Relaxed structures: P63/mcm Ti5Si3(10-10) on Fd-3m Gd2Ti2O7(110)

2 cells of Ti5Si3(10-10) on 1 of Gd2Ti2O7(110), with [1-210] along [1-10]; the film is strained by −0.7% and −3.7% in the plane and +1.8% along its normal. The learned potential PET-MAD placed the film on the substrate, for up to three pairs of terminations. DFT then relaxed up to 6 Å on each side of the interface, with the rest of the substrate held and the rest of the film rigid, and the same atoms of each slab alone.

The interface (24 Gd, 84 O, 24 Si and 64 Ti atoms), relaxed in r2SCAN+rVV10:
196
Lattice="7.1646 0 0 0 10.1322 0 0 0 48" pbc="T T F"
O 2.019 7.668 6.768
O 5.14 7.67 6.766
Ti 3.579 8.652 7.117
Gd 7.162 9.117 7.092
O 2.165 0.037 7.299
O 5.001 0.038 7.299
O 0.003 0.844 8.431
O -0.001 4.925 8.644
O 3.583 1.971 8.706
O 3.581 5.237 8.713
Gd 1.806 6.44 8.741
Gd 5.359 6.439 8.74
Ti 1.88 1.105 8.797
Ti 5.284 1.106 8.796
O 7.163 7.857 8.774
O 3.582 8.11 8.831
O 1.452 2.629 10.021
O 5.713 2.629 10.018
Gd 3.585 3.728 10.216
Ti 0 3.934 10.197
O 2.018 10.125 10.23
O 5.145 10.126 10.229
Gd 0.002 8.747 10.719
Ti 3.584 8.808 10.687
O 1.447 5.11 10.834
O 5.716 5.109 10.831
O 2.129 7.631 10.876
O 5.037 7.632 10.877
O 3.581 2.607 12.218
O 7.163 0.065 12.338
Gd 1.729 1.419 12.29
Gd 5.431 1.415 12.294
O 7.163 3.006 12.28
O 3.585 5.589 12.343
Ti 1.809 6.254 12.306
Ti 5.376 6.258 12.307
O 0 7.163 12.32
O 3.583 9.737 12.281
O 1.461 5.066 13.74
O 5.704 5.066 13.74
O 2.122 7.599 13.74
O 5.043 7.599 13.74
Ti 0 3.8 14.07
Gd 3.582 3.8 14.07
Gd 0 8.866 14.07
Ti 3.582 8.866 14.07
O 2.122 0 14.401
O 5.043 0 14.401
O 1.461 2.533 14.401
O 5.704 2.533 14.401
O 0 0.468 15.861
Ti 1.791 1.266 15.861
Ti 5.373 1.266 15.861
O 3.582 2.066 15.861
O 0 4.598 15.861
O 3.582 5.066 15.861
Gd 1.791 6.333 15.861
Gd 5.373 6.333 15.861
O 0 7.599 15.861
O 3.582 8.067 15.861
O 2.122 0 17.322
O 5.043 0 17.322
O 1.461 2.533 17.322
O 5.704 2.533 17.322
Ti 0 3.8 17.652
Gd 3.582 3.8 17.652
Gd 0 8.866 17.652
Ti 3.582 8.866 17.652
O 1.461 5.066 17.983
O 5.704 5.066 17.983
O 2.122 7.599 17.983
O 5.043 7.599 17.983
O 0 0 19.444
Gd 1.791 1.266 19.444
Gd 5.373 1.266 19.444
O 3.582 2.533 19.444
O 0 3.001 19.444
O 3.582 5.534 19.444
Ti 1.791 6.333 19.444
Ti 5.373 6.333 19.444
O 0 7.132 19.444
O 3.582 9.665 19.444
O 1.461 5.066 20.904
O 5.704 5.066 20.904
O 2.122 7.599 20.904
O 5.043 7.599 20.904
Ti 0 3.8 21.235
Gd 3.582 3.8 21.235
Gd 0 8.866 21.235
Ti 3.582 8.866 21.235
O 2.122 0 21.565
O 5.043 0 21.565
O 1.461 2.533 21.565
O 5.704 2.533 21.565
Ti 5.385 1.217 22.942
Gd 1.834 6.39 22.891
Gd 5.354 6.376 22.935
O 0.014 0.442 23.031
Ti 1.778 1.268 22.996
O 3.59 2.016 23.011
O 0.016 7.591 22.979
O 3.567 8.035 23.026
O 3.578 5.027 23.096
O 7.163 4.779 23.324
O 1.4 2.684 24.331
O 5.039 10.066 24.395
O 2.166 0.029 24.512
O 5.7 2.494 24.504
Gd 3.524 3.534 24.756
Gd 0.07 8.915 24.773
Ti 7.085 3.627 24.93
Ti 3.57 8.953 24.874
O 5.172 7.528 25.079
O 2.084 7.616 25.189
O 5.465 4.832 25.644
O 2.139 4.998 26.077
Gd 5.338 1.095 26.425
Ti 5.472 6.433 26.499
O 7.142 10.057 26.513
O 3.682 9.583 26.619
O 3.473 2.435 26.673
O 0.163 2.744 26.709
Ti 1.879 6.679 26.794
O 0.041 6.917 26.828
Gd 1.892 0.797 27.037
O 3.942 6.564 27.632
Gd 3.188 4.23 28.004
Ti 6.953 2.884 28.545
O 5.665 1.345 28.633
O 5.307 3.865 28.628
O 0.881 4.655 28.959
O 0.993 10.123 28.985
Ti 4.072 7.258 29.591
Ti 4.472 2.327 30.037
Ti 6.298 10.129 29.951
Ti 6.166 4.92 30.106
Ti 1.614 8.708 30.209
Ti 1.521 6.075 30.304
Ti 1.722 1.12 30.466
Ti 1.68 3.582 30.548
Si 6.534 7.495 30.666
Si 3.842 9.837 30.777
Si 3.757 4.965 30.927
Si 6.755 2.394 31.122
Si 3.036 7.39 32.099
Si 0.308 9.948 32.236
Si 3.087 2.344 32.29
Si 0.282 4.829 32.309
Ti 5.247 1.05 32.623
Ti 5.261 6.183 32.618
Ti 5.245 8.678 32.62
Ti 5.213 3.648 32.695
Ti 0.72 7.404 33.087
Ti 2.576 4.898 33.238
Ti 2.609 9.918 33.17
Ti 0.818 2.336 33.313
Si 5.999 2.329 34.813
Ti 3.405 2.354 34.825
Si 4.511 4.929 34.816
Ti 7.125 4.896 34.828
Ti 3.352 7.436 34.75
Si 6 7.42 34.792
Si 4.516 9.942 34.802
Ti 7.147 9.925 34.797
Ti 0.751 2.352 36.464
Ti 2.603 4.893 36.463
Ti 0.751 7.418 36.464
Ti 2.603 9.959 36.463
Ti 5.258 1.09 36.949
Ti 5.26 3.623 36.946
Ti 5.258 6.156 36.949
Ti 5.26 8.689 36.946
Si 3.07 2.36 37.378
Si 0.283 4.888 37.377
Si 3.07 7.426 37.378
Si 0.283 9.954 37.377
Si 6.636 2.356 38.75
Si 6.636 7.422 38.75
Si 3.879 4.886 38.75
Si 3.879 9.952 38.75
Ti 1.676 1.088 39.189
Ti 1.675 3.622 39.191
Ti 1.676 6.154 39.189
Ti 1.675 8.688 39.191
Ti 4.326 2.354 39.73
Ti 6.192 4.888 39.728
Ti 4.326 7.42 39.73
Ti 6.192 9.954 39.728
Ti 6.98 2.356 41.205
Ti 3.532 4.891 41.205
Ti 6.98 7.422 41.205
Ti 3.532 9.957 41.205
Si 2.413 2.357 41.365
Si 0.938 4.889 41.366
Si 2.413 7.424 41.365
Si 0.938 9.955 41.366

The strained slab of P63/mcm Ti5Si3(10-10) alone (24 Si and 40 Ti atoms), relaxed in r2SCAN+rVV10:
64
Lattice="7.1646 0 0 0 10.1322 0 0 0 25.6" pbc="T T F"
Ti 4.268 2.371 7.126
Ti 6.298 4.9 7.125
Ti 4.268 7.437 7.126
Ti 6.298 9.966 7.125
Ti 1.701 1.103 7.497
Ti 1.7 3.636 7.503
Ti 1.701 6.169 7.498
Ti 1.7 8.702 7.503
Si 6.665 2.367 7.909
Si 3.901 4.904 7.908
Si 6.664 7.433 7.909
Si 3.901 9.97 7.908
Si 3.065 2.369 9.359
Si 0.336 4.906 9.358
Si 3.065 7.435 9.359
Si 0.336 9.972 9.358
Ti 5.282 1.103 9.729
Ti 5.283 3.636 9.728
Ti 5.282 6.169 9.729
Ti 5.284 8.703 9.728
Ti 0.771 2.372 10.279
Ti 2.631 4.902 10.278
Ti 0.77 7.438 10.279
Ti 2.63 9.969 10.278
Ti 3.409 2.37 11.898
Si 6.024 2.369 11.9
Si 4.541 4.904 11.9
Ti 7.156 4.902 11.897
Ti 3.409 7.436 11.898
Si 6.024 7.435 11.9
Si 4.541 9.97 11.9
Ti 7.156 9.969 11.898
Ti 0.775 2.365 13.558
Ti 2.626 4.907 13.557
Ti 0.775 7.432 13.558
Ti 2.626 9.973 13.557
Ti 5.281 1.104 14.042
Ti 5.283 3.637 14.04
Ti 5.281 6.17 14.042
Ti 5.283 8.703 14.04
Si 3.093 2.374 14.472
Si 0.306 4.902 14.47
Si 3.093 7.44 14.472
Si 0.306 9.968 14.47
Si 6.66 2.37 15.844
Si 3.902 4.9 15.844
Si 6.66 7.436 15.844
Si 3.902 9.966 15.844
Ti 1.699 1.102 16.283
Ti 1.698 3.636 16.285
Ti 1.699 6.168 16.283
Ti 1.698 8.702 16.285
Ti 4.349 2.368 16.824
Ti 6.215 4.902 16.822
Ti 4.349 7.434 16.824
Ti 6.215 9.968 16.822
Ti 7.003 2.369 18.299
Ti 3.555 4.904 18.298
Ti 7.003 7.436 18.299
Ti 3.555 9.971 18.298
Si 2.437 2.371 18.459
Si 0.962 4.903 18.46
Si 2.437 7.437 18.459
Si 0.962 9.969 18.46

The interface (24 Gd, 84 O, 24 Si and 64 Ti atoms), relaxed in r2SCAN+rVV10:
196
Lattice="7.1646 0 0 0 10.1322 0 0 0 48" pbc="T T F"
O 2.019 7.668 6.597
O 5.14 7.67 6.595
Ti 3.579 8.652 6.946
Gd 7.162 9.117 6.921
O 2.165 0.037 7.128
O 5.001 0.038 7.128
O 0.003 0.844 8.26
O 3.583 1.971 8.535
O -0.001 4.925 8.473
O 3.581 5.237 8.542
Ti 1.88 1.105 8.627
Ti 5.284 1.106 8.625
Gd 1.806 6.44 8.57
Gd 5.359 6.439 8.57
O 7.163 7.857 8.603
O 3.582 8.11 8.66
O 1.452 2.629 9.85
O 5.713 2.629 9.847
Gd 3.585 3.728 10.045
Ti 0 3.934 10.026
O 2.018 10.125 10.059
O 5.145 10.126 10.059
Gd 0.002 8.747 10.548
Ti 3.584 8.808 10.517
O 1.447 5.11 10.663
O 5.716 5.109 10.66
O 2.129 7.631 10.705
O 5.037 7.632 10.706
O 3.581 2.607 12.047
Gd 1.729 1.419 12.119
Gd 5.431 1.415 12.123
O 7.163 3.006 12.11
Ti 1.809 6.254 12.136
Ti 5.376 6.258 12.136
O 0 7.163 12.149
O 3.583 9.737 12.11
O 7.163 0.065 12.167
O 3.585 5.589 12.172
O 1.461 5.066 13.569
O 5.704 5.066 13.569
O 2.122 7.599 13.569
O 5.043 7.599 13.569
Ti 0 3.8 13.899
Gd 3.582 3.8 13.899
Gd 0 8.866 13.899
Ti 3.582 8.866 13.899
O 2.122 0 14.23
O 5.043 0 14.23
O 1.461 2.533 14.23
O 5.704 2.533 14.23
O 0 0.468 15.691
Ti 1.791 1.266 15.691
Ti 5.373 1.266 15.691
O 3.582 2.066 15.691
O 0 4.598 15.691
O 3.582 5.066 15.691
Gd 1.791 6.333 15.691
Gd 5.373 6.333 15.691
O 0 7.599 15.691
O 3.582 8.067 15.691
O 2.122 0 17.151
O 5.043 0 17.151
O 1.461 2.533 17.151
O 5.704 2.533 17.151
Ti 0 3.8 17.482
Gd 3.582 3.8 17.482
Gd 0 8.866 17.482
Ti 3.582 8.866 17.482
O 1.461 5.066 17.812
O 5.704 5.066 17.812
O 2.122 7.599 17.812
O 5.043 7.599 17.812
O 0 0 19.273
Gd 1.791 1.266 19.273
Gd 5.373 1.266 19.273
O 3.582 2.533 19.273
O 0 3.001 19.273
O 3.582 5.534 19.273
Ti 1.791 6.333 19.273
Ti 5.373 6.333 19.273
O 0 7.132 19.273
O 3.582 9.665 19.273
O 1.461 5.066 20.733
O 5.704 5.066 20.733
O 2.122 7.599 20.733
O 5.043 7.599 20.733
Ti 0 3.8 21.064
Gd 3.582 3.8 21.064
Gd 0 8.866 21.064
Ti 3.582 8.866 21.064
O 2.122 0 21.395
O 5.043 0 21.395
O 1.461 2.533 21.395
O 5.704 2.533 21.395
O 0.002 0.497 22.825
Ti 1.78 1.217 22.814
Ti 5.386 1.204 22.83
O 3.587 2.055 22.835
O 3.57 5.082 22.843
Gd 1.834 6.429 22.84
Gd 5.325 6.425 22.81
O 3.563 8.078 22.835
O 0.027 4.579 22.893
O -0.001 7.636 22.884
O 2.116 0.013 24.313
O 5.005 0.03 24.268
O 1.443 2.531 24.253
O 5.712 2.52 24.372
Gd 3.566 3.627 24.502
Ti 0.024 3.69 24.591
Gd 0.018 8.841 24.818
Ti 3.568 8.998 24.841
O 5.576 5.048 24.895
O 5.07 7.684 24.944
O 1.565 5.03 25.016
O 2.117 7.641 25.05
Ti 5.428 6.305 26.184
Ti 1.717 6.246 26.344
O 7.114 0.107 26.431
O 0.002 7.061 26.389
Gd 1.803 1.222 26.483
Gd 5.349 1.316 26.456
O 3.471 2.795 26.503
O 0.154 2.998 26.462
O 3.619 9.866 26.46
O 3.593 6.097 26.714
O 5.76 5.2 27.68
O 1.537 5.086 28.023
Ti 7.055 3.915 28.101
Gd 3.773 4.274 28.167
O 5.396 2.622 28.354
O 1.778 1.254 28.777
Si 1.008 2.464 29.979
Ti 1.976 0.009 30.219
Ti 5.53 2.413 30.229
Ti 1.615 5.112 30.183
Si 0.703 7.755 30.159
Si 6.439 9.877 30.164
Si 6.302 5.032 30.316
Ti 5.241 7.567 30.345
Ti 2.66 7.569 31.811
Ti 4.541 10.062 31.84
Ti 2.703 2.544 31.858
Ti 4.455 5.046 31.851
Ti 0.072 1.235 32.185
Ti 0.004 6.324 32.328
Ti 0.019 3.765 32.391
Ti 0.02 8.84 32.401
Si 2.178 5.058 32.748
Si 5.014 2.442 32.772
Si 4.965 7.556 32.809
Si 2.229 10.112 32.773
Si 5.794 0.016 34.149
Si 1.399 2.463 34.15
Si 5.782 5.059 34.164
Si 1.41 7.554 34.169
Ti 3.596 1.236 34.591
Ti 3.593 3.763 34.557
Ti 3.583 6.293 34.588
Ti 3.6 8.838 34.588
Ti 6.258 2.523 35.086
Ti 0.935 5.021 35.078
Ti 6.258 7.578 35.097
Ti 0.943 10.091 35.084
Ti 1.697 2.512 36.735
Si 4.335 2.502 36.733
Si 2.855 5.036 36.734
Ti 5.494 5.021 36.734
Ti 1.697 7.578 36.735
Si 4.335 7.568 36.733
Si 2.855 10.102 36.734
Ti 5.494 10.088 36.734
Ti 6.25 2.498 38.345
Ti 0.941 5.037 38.347
Ti 6.25 7.564 38.345
Ti 0.941 10.104 38.347
Ti 3.595 1.234 38.902
Ti 3.595 3.768 38.897
Ti 3.595 6.301 38.902
Ti 3.595 8.834 38.897
Si 1.385 2.507 39.268
Si 5.804 5.033 39.267
Si 1.385 7.573 39.268
Si 5.804 10.099 39.267
Si 4.984 2.504 40.746
Si 2.209 5.032 40.75
Si 4.984 7.57 40.746
Si 2.209 10.098 40.75
Ti 0.013 1.233 41.07
Ti 0.013 3.769 41.077
Ti 0.013 6.299 41.07
Ti 0.013 8.835 41.077
Ti 2.612 2.501 41.501
Ti 4.58 5.036 41.502
Ti 2.612 7.567 41.501
Ti 4.58 10.102 41.502

The strained slab of P63/mcm Ti5Si3(10-10) alone (24 Si and 40 Ti atoms), relaxed in r2SCAN+rVV10:
64
Lattice="7.1646 0 0 0 10.1322 0 0 0 25.6" pbc="T T F"
Si 0.763 2.385 7.112
Si 6.464 5.063 7.114
Si 0.761 7.445 7.113
Si 6.46 10.128 7.111
Ti 5.325 2.489 7.279
Ti 1.9 4.956 7.278
Ti 5.324 7.554 7.278
Ti 1.896 10.022 7.278
Ti 2.684 2.448 8.776
Ti 4.54 4.995 8.775
Ti 2.684 7.514 8.775
Ti 4.54 10.062 8.775
Ti 0.03 1.189 9.313
Ti 0.029 3.722 9.264
Ti 0.03 6.255 9.317
Ti 0.029 8.789 9.262
Si 4.994 2.464 9.749
Si 2.231 4.979 9.749
Si 4.993 7.53 9.749
Si 2.231 10.044 9.749
Si 1.42 2.469 11.117
Si 5.803 4.976 11.117
Si 1.421 7.536 11.117
Si 5.803 10.043 11.116
Ti 3.611 1.189 11.544
Ti 3.611 6.255 11.545
Ti 3.612 3.722 11.551
Ti 3.612 8.789 11.551
Ti 6.276 2.45 12.052
Ti 0.948 4.995 12.052
Ti 6.276 7.516 12.051
Ti 0.948 10.061 12.052
Ti 1.714 2.466 13.695
Si 4.352 2.456 13.694
Si 2.872 4.99 13.694
Ti 5.511 4.976 13.695
Ti 1.714 7.532 13.695
Si 4.352 7.522 13.694
Ti 5.511 10.042 13.695
Si 2.872 10.056 13.694
Ti 6.267 2.452 15.305
Ti 0.958 4.992 15.307
Ti 6.267 7.519 15.305
Ti 0.958 10.058 15.307
Ti 3.612 1.189 15.863
Ti 3.612 3.722 15.857
Ti 3.612 6.255 15.863
Ti 3.612 8.788 15.857
Si 1.402 2.461 16.229
Si 5.821 4.987 16.228
Si 1.402 7.527 16.229
Si 5.821 10.053 16.228
Si 5.001 2.458 17.706
Si 2.225 4.986 17.71
Si 5.001 7.524 17.706
Si 2.225 10.052 17.71
Ti 0.029 1.187 18.03
Ti 0.03 3.723 18.038
Ti 0.029 6.253 18.03
Ti 0.03 8.79 18.038
Ti 2.629 2.455 18.462
Ti 4.597 4.99 18.462
Ti 2.629 7.521 18.462
Ti 4.597 10.057 18.462

The interface (24 Gd, 84 O, 24 Si and 64 Ti atoms), relaxed in r2SCAN+rVV10:
196
Lattice="7.1646 0 0 0 10.1322 0 0 0 50.4" pbc="T T F"
O 2.019 7.668 7.653
O 5.14 7.67 7.652
Ti 3.579 8.652 8.003
Gd 7.162 9.117 7.978
O 2.165 0.037 8.184
O 5.001 0.038 8.185
O 0.003 0.844 9.317
O -0.001 4.925 9.53
O 3.583 1.971 9.592
O 3.581 5.237 9.599
Gd 1.806 6.44 9.627
Gd 5.359 6.439 9.626
Ti 1.88 1.105 9.683
Ti 5.284 1.106 9.682
O 7.163 7.857 9.66
O 3.582 8.11 9.716
O 1.452 2.629 10.907
O 5.713 2.629 10.904
Gd 3.585 3.728 11.101
Ti 0 3.934 11.083
O 2.018 10.125 11.116
O 5.145 10.126 11.115
Gd 0.002 8.747 11.605
Ti 3.584 8.808 11.573
O 1.447 5.11 11.72
O 5.716 5.109 11.717
O 2.129 7.631 11.761
O 5.037 7.632 11.763
O 3.581 2.607 13.104
O 7.163 0.065 13.224
Gd 1.729 1.419 13.176
Gd 5.431 1.415 13.18
O 7.163 3.006 13.166
O 3.585 5.589 13.229
Ti 1.809 6.254 13.192
Ti 5.376 6.258 13.193
O 0 7.163 13.206
O 3.583 9.737 13.167
O 1.461 5.066 14.625
O 5.704 5.066 14.625
O 2.122 7.599 14.625
O 5.043 7.599 14.625
Ti 0 3.8 14.956
Gd 3.582 3.8 14.956
Gd 0 8.866 14.956
Ti 3.582 8.866 14.956
O 2.122 0 15.287
O 5.043 0 15.287
O 1.461 2.533 15.287
O 5.704 2.533 15.287
O 0 0.468 16.747
Ti 1.791 1.266 16.747
Ti 5.373 1.266 16.747
O 3.582 2.066 16.747
O 0 4.598 16.747
O 3.582 5.066 16.747
Gd 1.791 6.333 16.747
Gd 5.373 6.333 16.747
O 0 7.599 16.747
O 3.582 8.067 16.747
O 2.122 0 18.208
O 5.043 0 18.208
O 1.461 2.533 18.208
O 5.704 2.533 18.208
Ti 0 3.8 18.538
Gd 3.582 3.8 18.538
Gd 0 8.866 18.538
Ti 3.582 8.866 18.538
O 1.461 5.066 18.869
O 5.704 5.066 18.869
O 2.122 7.599 18.869
O 5.043 7.599 18.869
O 0 0 20.33
Gd 1.791 1.266 20.33
Gd 5.373 1.266 20.33
O 3.582 2.533 20.33
O 0 3.001 20.33
O 3.582 5.534 20.33
Ti 1.791 6.333 20.33
Ti 5.373 6.333 20.33
O 0 7.132 20.33
O 3.582 9.665 20.33
O 1.461 5.066 21.79
O 5.704 5.066 21.79
O 2.122 7.599 21.79
O 5.043 7.599 21.79
Ti 0 3.8 22.121
Gd 3.582 3.8 22.121
Gd 0 8.866 22.121
Ti 3.582 8.866 22.121
O 2.122 0 22.451
O 5.043 0 22.451
O 1.461 2.533 22.451
O 5.704 2.533 22.451
O 0.002 0.513 23.874
Ti 1.779 1.213 23.875
Ti 5.386 1.211 23.878
O 3.579 2.061 23.885
O 7.15 4.617 23.928
O 3.597 5.106 23.885
Gd 5.349 6.434 23.873
Gd 1.855 6.458 23.892
O 3.602 8.087 23.9
O 0.009 7.664 23.969
O 5.707 2.54 25.331
O 2.122 0.021 25.359
O 5.061 0.033 25.376
O 1.459 2.53 25.376
Gd 3.593 3.653 25.53
Ti 7.152 3.706 25.604
Gd 0.01 8.856 25.91
Ti 3.599 9.034 25.927
O 1.573 5.054 25.977
O 5.635 5.054 26.036
O 2.156 7.668 26.084
O 5.064 7.683 26.132
Ti 1.76 6.259 27.308
Ti 5.479 6.294 27.349
O 7.078 3.073 27.443
O 0.046 7.072 27.428
Gd 1.797 1.31 27.467
O 3.61 2.704 27.471
O 3.582 9.923 27.521
O 0.003 0.115 27.564
Gd 5.39 1.332 27.58
O 3.618 5.923 27.682
O 1.455 5.139 28.863
Ti 0.055 3.943 29.13
Gd 3.57 4.15 29.122
O 5.811 5.434 29.132
O 1.584 2.56 29.437
O 5.615 2.714 29.694
Si 1.108 2.433 31.107
Ti 5.928 6.183 31.078
Si 0.95 7.605 31.19
Si 3.741 10.098 31.188
Ti 5.898 1.325 31.397
Ti 5.941 8.87 31.536
Ti 5.905 3.682 31.567
Si 3.724 5.033 31.642
Ti 1.319 5.076 31.884
Ti 3.298 7.587 32.118
Ti 1.426 10.072 32.062
Ti 3.251 2.487 32.403
Si 6.724 0.054 33.697
Si 6.751 5.089 33.678
Si 5.274 7.513 33.67
Si 5.311 2.426 33.765
Ti 0.75 2.547 33.768
Ti 0.754 7.604 33.783
Ti 4.101 10.058 33.788
Ti 4.154 5.006 33.952
Ti 1.527 5.052 35.372
Ti 3.39 7.582 35.422
Ti 1.515 10.124 35.383
Ti 3.398 2.505 35.459
Ti 6.042 1.236 35.923
Ti 6.041 3.782 35.894
Ti 6.041 6.318 35.882
Ti 6.029 8.839 35.871
Si 1.064 2.514 36.341
Si 3.841 5.048 36.343
Si 1.064 7.58 36.341
Si 3.841 10.115 36.343
Si 4.646 2.511 37.746
Si 0.259 5.048 37.745
Si 4.646 7.577 37.746
Si 0.259 10.114 37.745
Ti 2.451 3.78 38.15
Ti 2.451 8.846 38.15
Ti 2.453 1.246 38.154
Ti 2.453 6.312 38.154
Ti 6.962 2.511 38.651
Ti 5.109 5.043 38.651
Ti 6.962 7.577 38.651
Ti 5.109 10.109 38.651
Si 1.705 2.518 40.316
Ti 4.39 2.512 40.272
Ti 0.515 5.046 40.27
Si 3.199 5.045 40.316
Si 1.705 7.584 40.316
Ti 4.39 7.579 40.272
Ti 0.515 10.112 40.27
Si 3.199 10.111 40.316
Ti 6.978 2.521 42.008
Ti 5.093 5.057 42.009
Ti 6.978 7.587 42.008
Ti 5.093 10.123 42.009
Ti 2.453 1.251 42.478
Ti 2.448 3.784 42.484
Ti 2.453 6.317 42.478
Ti 2.448 8.851 42.484
Si 4.623 2.525 42.862
Si 0.278 5.058 42.858
Si 4.623 7.591 42.862
Si 0.278 10.124 42.858

The strained slab of P63/mcm Ti5Si3(10-10) alone (24 Si and 40 Ti atoms), relaxed in r2SCAN+rVV10:
64
Lattice="7.1646 0 0 0 10.1322 0 0 0 25.6" pbc="T T F"
Si 1.104 2.518 6.967
Si 3.903 5.052 6.967
Si 1.104 7.584 6.967
Si 3.903 10.118 6.967
Ti 6.087 1.25 7.341
Ti 6.085 3.784 7.337
Ti 6.087 6.317 7.341
Ti 6.085 8.851 7.337
Ti 3.429 2.518 7.869
Ti 1.579 5.051 7.869
Ti 3.429 7.584 7.869
Ti 1.579 10.117 7.87
Si 5.337 2.52 9.502
Si 6.836 5.047 9.502
Si 5.337 7.586 9.502
Si 6.836 10.113 9.502
Ti 0.835 2.515 9.55
Ti 4.173 5.051 9.551
Ti 0.835 7.582 9.55
Ti 4.173 10.118 9.551
Ti 3.437 2.518 11.184
Ti 1.571 5.049 11.184
Ti 3.437 7.584 11.184
Ti 1.571 10.116 11.184
Ti 6.087 1.25 11.662
Ti 6.086 3.783 11.665
Ti 6.087 6.316 11.662
Ti 6.086 8.85 11.665
Si 1.115 2.517 12.099
Si 3.892 5.052 12.101
Si 1.115 7.583 12.099
Si 3.892 10.118 12.101
Si 4.698 2.514 13.504
Si 0.311 5.051 13.503
Si 4.698 7.58 13.504
Si 0.311 10.117 13.503
Ti 2.505 1.25 13.911
Ti 2.503 3.783 13.908
Ti 2.505 6.316 13.911
Ti 2.503 8.85 13.908
Ti 7.014 2.515 14.408
Ti 5.161 5.046 14.409
Ti 7.014 7.581 14.408
Ti 5.161 10.113 14.409
Ti 4.442 2.516 16.029
Ti 0.567 5.049 16.027
Ti 4.442 7.582 16.029
Ti 0.567 10.115 16.027
Si 1.757 2.521 16.074
Si 3.251 5.048 16.074
Si 1.757 7.587 16.074
Si 3.251 10.115 16.074
Ti 7.029 2.524 17.765
Ti 5.145 5.06 17.766
Ti 7.029 7.59 17.765
Ti 5.145 10.126 17.766
Ti 2.505 1.254 18.235
Ti 2.5 3.788 18.241
Ti 2.505 6.321 18.235
Ti 2.5 8.854 18.241
Si 4.675 2.529 18.62
Si 0.33 5.061 18.616
Si 4.675 7.595 18.62
Si 0.33 10.127 18.616
